Relaxed point defects in Ti5Ge4 (P63/mcm)

Each is one defect in a periodic cell, named by the atoms that it adds and removes. Nearby atoms may have rearranged, and its site needn't be the most stable one. Unless it was free, the lattice is the bulk crystal's, which may come from another functional.

One interstitial O atom (Ge24OTi30, net moment 0.6 μB), relaxed in r2SCAN with the lattice free:
55
Lattice="7.844 -0.0568 5.3535 -3.9688 6.8294 5.3497 -3.8724 -6.7765 5.353" pbc="T T T"
Ge -0.053 0.054 2.659
Ti -2.79 -4.94 3.926
Ge -1.522 -2.664 3.965
Ti 1.093 -1.846 3.969
Ti -2.192 0.03 4.016
Ge 3.095 -0.032 4.009
Ti 5.697 -0.034 3.984
Ge -1.563 2.714 3.997
Ti -2.916 5.009 4.023
Ti 1.081 1.784 4.088
Ti 3.934 -2.28 5.331
Ge -0.061 -0.076 5.375
Ti -0.029 4.528 5.358
Ti 2.15 0.009 6.648
Ge -1.962 -4.524 6.703
O -3.199 -3.094 6.651
Ge 1.533 -2.651 6.656
Ti -1.243 -1.956 6.661
Ge 4.786 -0.001 6.665
Ge -3.093 0.094 6.668
Ti -1.074 1.888 6.657
Ge 1.518 2.658 6.685
Ge -2.423 4.105 6.667
Ti -1.84 6.623 6.695
Ti 3.935 -2.267 7.969
Ge -0.045 -0.051 7.951
Ti -3.948 2.298 7.984
Ti 3.909 2.266 8
Ti -0.024 4.538 8.009
Ti 0.122 -4.533 8.072
Ti -4.036 -2.097 8.091
Ti 1.061 -1.848 9.332
Ti -2.168 0.005 9.319
Ge 3.036 0.045 9.283
Ti 1.025 1.852 9.316
Ge -1.554 2.694 9.318
Ge 2.345 4.121 9.348
Ge 2.442 -4.113 9.362
Ge -1.537 -2.701 9.357
Ge -4.78 0.068 9.383
Ti 3.814 -2.116 10.585
Ti -3.871 2.307 10.633
Ge 3.94 -6.759 10.715
Ti 0.053 -4.535 10.708
Ge -0.03 0.015 10.672
Ti 3.891 2.253 10.665
Ti 2.983 -4.767 12.033
Ge 1.474 -2.614 12.025
Ti -1.088 -1.851 12.009
Ge -3.07 0.025 12.017
Ti 2.13 0.021 12.005
Ti -1.087 1.906 12.011
Ge 1.514 2.681 11.986
Ti 2.833 4.933 12.023
Ge -0.021 0.007 13.335
